Relaxed structures from a DFT study of Sc(CH3)Cp2 adsorbed on Al/Sc-terminated Al3Sc(111)

They can include metastable forms and reference structures, such as a clean host or a free molecule. Learned potentials proposed many of the starting structures, and made any amorphous part.

A slab (Al84C11H13Sc29), relaxed in rev-vdW-DF2 with the first 56 atoms held:
137
Lattice="15.3199 0 0 -7.66 13.2674 0 0 0 27.5" pbc="T T F"
Sc 0 0 6
Al 7.66 0 6
Al 2.736 0.948 6
Al 10.396 0.948 6
Sc 5.471 1.895 6
Al 13.131 1.895 6
Al 0.547 2.843 6
Al 8.207 2.843 6
Al 3.283 3.791 6
Sc 10.943 3.791 6
Al -1.641 4.738 6
Al 6.019 4.738 6
Sc 1.094 5.686 6
Al 8.754 5.686 6
Al -3.83 6.634 6
Al 3.83 6.634 6
Al -1.094 7.581 6
Sc 6.566 7.581 6
Al 1.641 8.529 6
Al 9.301 8.529 6
Sc -3.283 9.477 6
Al 4.377 9.477 6
Al -0.547 10.424 6
Al 7.113 10.424 6
Al -5.471 11.372 6
Sc 2.189 11.372 6
Al -2.736 12.32 6
Al 4.924 12.32 6
Al 6.019 0.316 8.364
Al 13.678 0.316 8.364
Al 1.094 1.264 8.364
Sc 8.754 1.264 8.364
Al 3.83 2.211 8.364
Al 11.49 2.211 8.364
Sc -1.094 3.159 8.364
Al 6.566 3.159 8.364
Al 1.641 4.107 8.364
Al 9.301 4.107 8.364
Sc 4.377 5.054 8.364
Al 12.037 5.054 8.364
Al -0.547 6.002 8.364
Al 7.113 6.002 8.364
Al 2.189 6.95 8.364
Sc 9.848 6.95 8.364
Al -2.736 7.897 8.364
Al 4.924 7.897 8.364
Sc 0 8.845 8.364
Al 7.66 8.845 8.364
Al -4.924 9.793 8.364
Al 2.736 9.793 8.364
Al -2.189 10.74 8.364
Sc 5.471 10.74 8.364
Al 0.547 11.688 8.364
Al 8.207 11.688 8.364
Sc -4.377 12.636 8.364
Al 3.283 12.636 8.364
Sc 12.037 0.632 10.718
Sc 2.194 2.521 10.71
Sc 7.661 4.423 10.723
Sc -2.192 6.314 10.739
Sc 3.291 8.219 10.717
Sc 8.756 10.112 10.726
Sc -1.092 12.002 10.725
Al 4.364 0.604 10.776
Al -0.553 1.6 10.751
Al 7.149 1.574 10.779
Al 9.83 2.507 10.783
Al 4.919 3.507 10.773
Al 12.636 3.467 10.798
Al 2.74 5.371 10.829
Al 10.385 5.386 10.764
Al 5.457 6.295 10.77
Al 0.555 7.259 10.822
Al 8.249 7.26 10.78
Al -4.399 8.197 10.761
Al -1.598 9.153 10.77
Al 6.017 9.193 10.773
Al 1.072 10.087 10.772
Al -3.837 11.083 10.771
Al 3.868 11.057 10.777
Al 6.546 11.98 10.774
Al -5.981 12.942 10.771
Al 1.632 12.98 10.775
Al -0.004 4.427 10.857
Sc 0.003 0.001 13.052
Sc 5.485 1.888 13.066
Al 0.498 2.82 13.14
Sc 10.942 3.795 13.073
Al 3.926 6.62 13.149
Sc 6.584 7.591 13.063
Sc -3.285 9.479 13.055
Sc 2.196 11.388 13.063
Al 2.746 0.926 13.242
Al 13.139 1.909 13.209
Al 3.361 3.78 13.164
Al 11.426 6.636 13.162
Al -1.083 7.643 13.159
Al 1.623 8.612 13.15
Al 7.678 0.02 13.261
Al 10.381 0.958 13.259
Al 8.219 2.827 13.264
Al 6.021 4.742 13.264
Al 8.763 5.703 13.268
Al 9.308 8.517 13.263
Al 4.397 9.5 13.267
Al -0.541 10.418 13.264
Al 7.099 10.439 13.264
Al -5.455 11.391 13.265
Al -2.753 12.322 13.259
Al 4.935 12.311 13.262
Al -1.65 4.726 13.36
Sc 1.114 5.699 13.461
H 1.468 6.902 15.312
H 2.259 5.278 15.379
H -2.733 7.005 15.498
H 1.371 2.506 15.691
C 1.381 5.87 15.74
H 14.068 1.897 15.945
C -2.248 6.766 16.443
H -0.454 8.095 16.414
C 0.729 2.757 16.534
Sc -0.573 4.92 16.618
C -0.643 2.427 16.676
H 1.608 6.031 16.812
C -1.059 7.354 16.932
H 11.682 5.256 17.338
C -2.734 5.858 17.42
C 1.142 3.429 17.71
C -1.078 2.897 17.939
H 2.144 3.804 17.91
C -0.807 6.81 18.22
H 13.24 2.791 18.349
C -1.855 5.907 18.527
C 0.03 3.514 18.58
H 0.031 7.06 18.868
H -1.96 5.34 19.447
H 0.033 3.961 19.571

A slab (Al84C11H13Sc29), relaxed in rev-vdW-DF2 with the first 56 atoms held:
137
Lattice="15.3199 0 0 -7.66 13.2674 0 0 0 27.5" pbc="T T F"
Sc 0 0 6
Al 7.66 0 6
Al 2.736 0.948 6
Al 10.396 0.948 6
Sc 5.471 1.895 6
Al 13.131 1.895 6
Al 0.547 2.843 6
Al 8.207 2.843 6
Al 3.283 3.791 6
Sc 10.943 3.791 6
Al -1.641 4.738 6
Al 6.019 4.738 6
Sc 1.094 5.686 6
Al 8.754 5.686 6
Al -3.83 6.634 6
Al 3.83 6.634 6
Al -1.094 7.581 6
Sc 6.566 7.581 6
Al 1.641 8.529 6
Al 9.301 8.529 6
Sc -3.283 9.477 6
Al 4.377 9.477 6
Al -0.547 10.424 6
Al 7.113 10.424 6
Al -5.471 11.372 6
Sc 2.189 11.372 6
Al -2.736 12.32 6
Al 4.924 12.32 6
Al 6.019 0.316 8.364
Al 13.678 0.316 8.364
Al 1.094 1.264 8.364
Sc 8.754 1.264 8.364
Al 3.83 2.211 8.364
Al 11.49 2.211 8.364
Sc -1.094 3.159 8.364
Al 6.566 3.159 8.364
Al 1.641 4.107 8.364
Al 9.301 4.107 8.364
Sc 4.377 5.054 8.364
Al 12.037 5.054 8.364
Al -0.547 6.002 8.364
Al 7.113 6.002 8.364
Al 2.189 6.95 8.364
Sc 9.848 6.95 8.364
Al -2.736 7.897 8.364
Al 4.924 7.897 8.364
Sc 0 8.845 8.364
Al 7.66 8.845 8.364
Al -4.924 9.793 8.364
Al 2.736 9.793 8.364
Al -2.189 10.74 8.364
Sc 5.471 10.74 8.364
Al 0.547 11.688 8.364
Al 8.207 11.688 8.364
Sc -4.377 12.636 8.364
Al 3.283 12.636 8.364
Sc 12.039 0.629 10.723
Al 7.127 1.565 10.749
Sc 2.187 2.535 10.728
Sc -2.167 6.325 10.694
Al -4.375 8.2 10.743
Sc 3.282 8.216 10.711
Al -3.835 11.083 10.739
Sc -1.101 12.004 10.716
Al 4.348 0.607 10.777
Al -0.561 1.612 10.78
Al 9.852 2.507 10.764
Al 4.918 3.515 10.786
Al 12.598 3.48 10.798
Al -0.022 4.398 10.781
Sc 7.686 4.423 10.761
Al 2.773 5.363 10.773
Al 10.391 5.417 10.817
Al 5.484 6.314 10.794
Al 0.541 7.301 10.772
Al 8.219 7.279 10.793
Al -1.594 9.164 10.762
Al 6.013 9.19 10.802
Al 1.073 10.094 10.774
Sc 8.758 10.101 10.753
Al 3.853 11.057 10.77
Al 6.541 11.977 10.796
Al -6.003 12.957 10.762
Al 1.624 12.989 10.782
Sc -3.286 9.5 13.02
Sc -0.007 0.012 13.078
Sc 5.456 1.882 13.061
Al 8.168 2.694 13.094
Sc 10.885 3.827 13.134
Sc 1.079 5.687 13.059
Al -3.765 6.699 13.137
Al -5.459 11.424 13.123
Sc 2.182 11.376 13.065
Al -1.658 4.735 13.245
Al 6 4.734 13.236
Al 3.788 6.591 13.16
Sc 6.56 7.604 13.187
Al 9.291 8.461 13.236
Al 4.367 9.539 13.165
Al 2.731 0.933 13.262
Al 10.378 0.95 13.255
Al 13.127 1.928 13.26
Al 0.515 2.855 13.26
Al 3.293 3.81 13.272
Al 8.731 5.683 13.336
Al -1.085 7.619 13.253
Al 1.626 8.534 13.259
Al -0.55 10.406 13.253
Al -2.763 12.325 13.255
Al 4.926 12.315 13.259
Al -0.009 13.25 13.27
Al 7.12 10.445 13.385
H 5.423 7.265 15.028
C 9.543 4.812 15.093
H 10.431 4.158 15.276
H -4.036 9.233 15.54
H 8.704 4.285 15.58
H 9.763 5.721 15.68
H -5.409 11.583 15.783
C 6.019 7.649 15.88
Sc 8.121 8.932 16.149
H 5.055 9.64 16.238
C -4.762 9.5 16.306
C -5.465 10.723 16.447
H 7.218 5.853 16.458
C 5.692 8.834 16.601
C 6.838 6.839 16.714
C 10.241 8.676 17.42
H 10.635 7.679 17.608
C 9.106 10.657 17.65
C 6.347 8.774 17.848
C 7.057 7.536 17.916
H 8.466 11.444 18.044
C 9.37 9.409 18.262
H 6.311 9.533 18.627
H 7.65 7.182 18.755
H 8.965 9.069 19.211

A slab (Al84C11H13Sc29), relaxed in rev-vdW-DF2 with the first 56 atoms held:
137
Lattice="15.3199 0 0 -7.66 13.2674 0 0 0 27.5" pbc="T T F"
Sc 0 0 6
Al 7.66 0 6
Al 2.736 0.948 6
Al 10.396 0.948 6
Sc 5.471 1.895 6
Al 13.131 1.895 6
Al 0.547 2.843 6
Al 8.207 2.843 6
Al 3.283 3.791 6
Sc 10.943 3.791 6
Al -1.641 4.738 6
Al 6.019 4.738 6
Sc 1.094 5.686 6
Al 8.754 5.686 6
Al -3.83 6.634 6
Al 3.83 6.634 6
Al -1.094 7.581 6
Sc 6.566 7.581 6
Al 1.641 8.529 6
Al 9.301 8.529 6
Sc -3.283 9.477 6
Al 4.377 9.477 6
Al -0.547 10.424 6
Al 7.113 10.424 6
Al -5.471 11.372 6
Sc 2.189 11.372 6
Al -2.736 12.32 6
Al 4.924 12.32 6
Al 6.019 0.316 8.364
Al 13.678 0.316 8.364
Al 1.094 1.264 8.364
Sc 8.754 1.264 8.364
Al 3.83 2.211 8.364
Al 11.49 2.211 8.364
Sc -1.094 3.159 8.364
Al 6.566 3.159 8.364
Al 1.641 4.107 8.364
Al 9.301 4.107 8.364
Sc 4.377 5.054 8.364
Al 12.037 5.054 8.364
Al -0.547 6.002 8.364
Al 7.113 6.002 8.364
Al 2.189 6.95 8.364
Sc 9.848 6.95 8.364
Al -2.736 7.897 8.364
Al 4.924 7.897 8.364
Sc 0 8.845 8.364
Al 7.66 8.845 8.364
Al -4.924 9.793 8.364
Al 2.736 9.793 8.364
Al -2.189 10.74 8.364
Sc 5.471 10.74 8.364
Al 0.547 11.688 8.364
Al 8.207 11.688 8.364
Sc -4.377 12.636 8.364
Al 3.283 12.636 8.364
Sc 12.036 0.631 10.717
Sc 2.195 2.52 10.71
Sc 7.66 4.423 10.722
Sc -2.192 6.313 10.743
Sc 3.291 8.219 10.716
Sc 8.756 10.112 10.726
Sc -1.092 12.001 10.725
Al 4.364 0.604 10.776
Al -0.553 1.6 10.751
Al 7.149 1.573 10.779
Al 9.829 2.506 10.782
Al 4.918 3.507 10.773
Al 12.636 3.465 10.798
Al 2.74 5.371 10.83
Al 10.384 5.385 10.763
Al 5.455 6.294 10.772
Al 0.557 7.258 10.822
Al 8.248 7.26 10.781
Al -4.4 8.197 10.761
Al -1.599 9.154 10.768
Al 6.017 9.193 10.773
Al 1.072 10.086 10.773
Al -3.837 11.083 10.77
Al 3.868 11.057 10.777
Al 6.546 11.98 10.774
Al -5.98 12.941 10.77
Al 1.632 12.979 10.775
Al -0.002 4.424 10.857
Sc 0.003 -0.001 13.05
Sc 5.484 1.889 13.066
Al 0.503 2.817 13.145
Sc 10.941 3.794 13.071
Sc 6.581 7.59 13.064
Sc -3.285 9.479 13.054
Sc 2.196 11.388 13.063
Al 2.745 0.926 13.242
Al 13.136 1.905 13.209
Al 3.358 3.782 13.167
Al 3.919 6.619 13.155
Al 11.423 6.637 13.162
Al -1.081 7.648 13.152
Al 1.626 8.61 13.155
Al 7.678 0.02 13.262
Al 10.38 0.958 13.258
Al 8.218 2.826 13.264
Al -1.65 4.715 13.342
Al 6.019 4.742 13.264
Al 8.761 5.702 13.268
Al 9.307 8.517 13.263
Al 4.397 9.5 13.266
Al -0.541 10.418 13.266
Al 7.099 10.438 13.265
Al -5.455 11.391 13.265
Al -2.753 12.322 13.259
Al 4.935 12.31 13.262
Sc 1.108 5.696 13.468
H 1.363 6.905 15.333
H 2.246 5.329 15.4
H -2.616 7.002 15.435
H 1.599 2.583 15.73
H -0.97 1.74 15.823
C 1.33 5.866 15.753
C -2.242 6.663 16.4
C 0.895 2.751 16.544
C -0.45 2.302 16.599
Sc -0.584 4.795 16.593
H -0.463 7.974 16.712
H 1.533 6.03 16.828
H 11.592 5.087 16.976
C -1.121 7.189 17.08
C -2.839 5.666 17.22
C -0.998 2.703 17.842
C 1.179 3.424 17.758
H 2.132 3.876 18.026
H 13.31 2.503 18.187
C -1.016 6.515 18.326
C -2.094 5.596 18.419
C 0.016 3.391 18.562
H -0.261 6.693 19.091
H -2.301 4.939 19.259
H -0.078 3.814 19.559

A slab (Al84C11H13Sc29), relaxed in rev-vdW-DF2 with the first 56 atoms held:
137
Lattice="15.3199 0 0 -7.66 13.2674 0 0 0 27.5" pbc="T T F"
Sc 0 0 6
Al 7.66 0 6
Al 2.736 0.948 6
Al 10.396 0.948 6
Sc 5.471 1.895 6
Al 13.131 1.895 6
Al 0.547 2.843 6
Al 8.207 2.843 6
Al 3.283 3.791 6
Sc 10.943 3.791 6
Al -1.641 4.738 6
Al 6.019 4.738 6
Sc 1.094 5.686 6
Al 8.754 5.686 6
Al -3.83 6.634 6
Al 3.83 6.634 6
Al -1.094 7.581 6
Sc 6.566 7.581 6
Al 1.641 8.529 6
Al 9.301 8.529 6
Sc -3.283 9.477 6
Al 4.377 9.477 6
Al -0.547 10.424 6
Al 7.113 10.424 6
Al -5.471 11.372 6
Sc 2.189 11.372 6
Al -2.736 12.32 6
Al 4.924 12.32 6
Al 6.019 0.316 8.364
Al 13.678 0.316 8.364
Al 1.094 1.264 8.364
Sc 8.754 1.264 8.364
Al 3.83 2.211 8.364
Al 11.49 2.211 8.364
Sc -1.094 3.159 8.364
Al 6.566 3.159 8.364
Al 1.641 4.107 8.364
Al 9.301 4.107 8.364
Sc 4.377 5.054 8.364
Al 12.037 5.054 8.364
Al -0.547 6.002 8.364
Al 7.113 6.002 8.364
Al 2.189 6.95 8.364
Sc 9.848 6.95 8.364
Al -2.736 7.897 8.364
Al 4.924 7.897 8.364
Sc 0 8.845 8.364
Al 7.66 8.845 8.364
Al -4.924 9.793 8.364
Al 2.736 9.793 8.364
Al -2.189 10.74 8.364
Sc 5.471 10.74 8.364
Al 0.547 11.688 8.364
Al 8.207 11.688 8.364
Sc -4.377 12.636 8.364
Al 3.283 12.636 8.364
Al -0.556 1.6 10.747
Sc 2.192 2.531 10.705
Sc 7.658 4.419 10.729
Sc -2.175 6.314 10.742
Sc 3.288 8.216 10.721
Sc 8.762 10.109 10.719
Sc -1.11 11.999 10.693
Al 6.564 11.988 10.741
Al 4.35 0.613 10.772
Sc 12.018 0.63 10.777
Al 7.127 1.575 10.765
Al 9.84 2.546 10.763
Al 4.91 3.51 10.773
Al 12.623 3.465 10.84
Al -0.013 4.407 10.774
Al 2.769 5.371 10.779
Al 10.403 5.383 10.775
Al 5.451 6.3 10.776
Al 0.544 7.306 10.783
Al 8.244 7.266 10.771
Al -4.391 8.191 10.776
Al -1.599 9.156 10.781
Al 6.011 9.202 10.78
Al 1.085 10.11 10.797
Al 3.846 11.046 10.765
Al -3.84 11.079 10.769
Al -5.979 12.945 10.763
Al 1.618 12.999 10.823
Sc 0.018 0.008 13.031
Sc 5.453 1.911 13.059
Al 0.514 2.861 13.119
Sc 1.098 5.702 13.072
Sc 6.565 7.592 13.062
Sc -3.274 9.493 13.064
Sc 2.215 11.435 13.13
Al 5.05 12.237 13.093
Al 7.563 0.009 13.155
Al 2.738 0.941 13.243
Al 8.213 2.783 13.197
Sc 10.955 3.806 13.178
Al 8.741 5.755 13.159
Al -3.848 6.683 13.174
Al -0.528 10.428 13.249
Al -2.769 12.336 13.243
Al 10.374 0.967 13.324
Al 13.108 1.903 13.29
Al 3.285 3.815 13.254
Al 6.008 4.75 13.262
Al 3.839 6.623 13.258
Al -1.062 7.62 13.265
Al 9.315 8.519 13.267
Al 1.64 8.556 13.265
Al 4.395 9.502 13.258
Al 7.136 10.424 13.273
Al -5.457 11.4 13.265
Al -1.628 4.762 13.362
H 10.024 4.518 15.021
C 2.645 13.036 15.081
H 2.483 11.945 15.264
H 3.609 13.25 15.578
H 9.506 0.261 15.658
H 14.824 0.659 15.685
H 0.799 3.049 15.761
C 10.688 4.255 15.868
Sc 12.937 3.225 16.159
H -3.527 6.177 16.197
C -0.635 1.454 16.414
H 9.873 2.266 16.48
C 0.048 2.695 16.464
C 11.488 5.201 16.573
C 10.479 3.136 16.72
C 13.834 1.373 17.55
C -0.377 3.381 17.631
H 13.185 0.537 17.804
C 11.809 4.645 17.827
C 11.179 3.365 17.918
H -0.031 4.361 17.954
C -1.298 2.552 18.313
H -2.904 5.114 18.598
H 11.219 2.689 18.768
H 13.532 2.788 19.253

A slab (Al84C11H13Sc29), relaxed in rev-vdW-DF2 with the first 56 atoms held:
137
Lattice="15.3199 0 0 -7.66 13.2674 0 0 0 27.5" pbc="T T F"
Sc 0 0 6
Al 7.66 0 6
Al 2.736 0.948 6
Al 10.396 0.948 6
Sc 5.471 1.895 6
Al 13.131 1.895 6
Al 0.547 2.843 6
Al 8.207 2.843 6
Al 3.283 3.791 6
Sc 10.943 3.791 6
Al -1.641 4.738 6
Al 6.019 4.738 6
Sc 1.094 5.686 6
Al 8.754 5.686 6
Al -3.83 6.634 6
Al 3.83 6.634 6
Al -1.094 7.581 6
Sc 6.566 7.581 6
Al 1.641 8.529 6
Al 9.301 8.529 6
Sc -3.283 9.477 6
Al 4.377 9.477 6
Al -0.547 10.424 6
Al 7.113 10.424 6
Al -5.471 11.372 6
Sc 2.189 11.372 6
Al -2.736 12.32 6
Al 4.924 12.32 6
Al 6.019 0.316 8.364
Al 13.678 0.316 8.364
Al 1.094 1.264 8.364
Sc 8.754 1.264 8.364
Al 3.83 2.211 8.364
Al 11.49 2.211 8.364
Sc -1.094 3.159 8.364
Al 6.566 3.159 8.364
Al 1.641 4.107 8.364
Al 9.301 4.107 8.364
Sc 4.377 5.054 8.364
Al 12.037 5.054 8.364
Al -0.547 6.002 8.364
Al 7.113 6.002 8.364
Al 2.189 6.95 8.364
Sc 9.848 6.95 8.364
Al -2.736 7.897 8.364
Al 4.924 7.897 8.364
Sc 0 8.845 8.364
Al 7.66 8.845 8.364
Al -4.924 9.793 8.364
Al 2.736 9.793 8.364
Al -2.189 10.74 8.364
Sc 5.471 10.74 8.364
Al 0.547 11.688 8.364
Al 8.207 11.688 8.364
Sc -4.377 12.636 8.364
Al 3.283 12.636 8.364
Sc 12.028 0.635 10.724
Al -0.021 4.427 10.74
Sc 7.662 4.426 10.728
Sc -2.188 6.323 10.723
Sc 3.291 8.204 10.731
Sc 8.751 10.101 10.693
Sc -1.077 11.991 10.689
Al 4.425 0.659 10.783
Al -0.568 1.579 10.761
Al 7.109 1.583 10.837
Sc 2.175 2.506 10.764
Al 9.839 2.509 10.758
Al 12.633 3.471 10.788
Al 2.781 5.355 10.781
Al 10.39 5.411 10.779
Al 5.451 6.301 10.759
Al 0.538 7.303 10.77
Al 8.248 7.261 10.779
Al -4.379 8.197 10.785
Al -1.614 9.15 10.79
Al 6.004 9.196 10.774
Al 1.091 10.079 10.776
Al -3.826 11.07 10.752
Al 3.871 11.051 10.78
Al 6.553 11.998 10.793
Al -5.975 12.941 10.802
Al 1.637 12.987 10.773
Al 4.929 3.447 10.851
Al -2.651 12.321 13.045
Sc 0.058 0.033 13.14
Al 8.306 2.805 13.114
Al 0.427 2.963 13.082
Sc 10.951 3.806 13.061
Al 5.972 4.839 13.122
Sc 1.076 5.723 13.056
Sc 6.562 7.6 13.053
Sc -3.289 9.528 13.146
Al -5.525 11.295 13.071
Sc 2.214 11.377 13.066
Al 3.26 3.864 13.181
Al 9.298 8.493 13.193
Al -0.505 10.414 13.228
Al 7.089 10.441 13.246
Al 0.079 13.247 13.167
Al 2.72 1.008 13.257
Al 10.397 0.959 13.265
Al 13.135 1.921 13.278
Al -1.665 4.767 13.281
Al 8.758 5.702 13.282
Al 3.831 6.627 13.281
Al 11.469 6.665 13.277
Al -1.094 7.623 13.283
Al 1.63 8.546 13.264
Al 4.394 9.506 13.264
Al 4.956 12.322 13.272
Sc 5.483 1.913 13.754
C 1.574 0.891 15.137
H 0.466 0.752 15.211
Sc -4.178 12.35 15.328
H 1.72 1.927 15.491
H -3.53 9.116 15.499
C 6.913 2.193 15.841
H 8 2.222 15.815
C 6.041 3.319 15.798
H 6.353 4.361 15.752
H 1.888 0.273 16.029
C 4.714 2.859 15.981
C 6.13 1.036 16.074
C 4.767 1.446 16.149
H 3.828 3.483 16.074
C -3.766 10.02 16.082
H 6.515 0.031 16.227
H 9.321 9.922 16.225
C -5.064 10.381 16.541
H 3.947 0.883 16.612
H -1.737 10.784 16.627
C -2.816 10.838 16.756
C -4.918 11.434 17.477
C -3.524 11.714 17.61
H -5.723 11.915 18.029
H -3.082 12.458 18.27
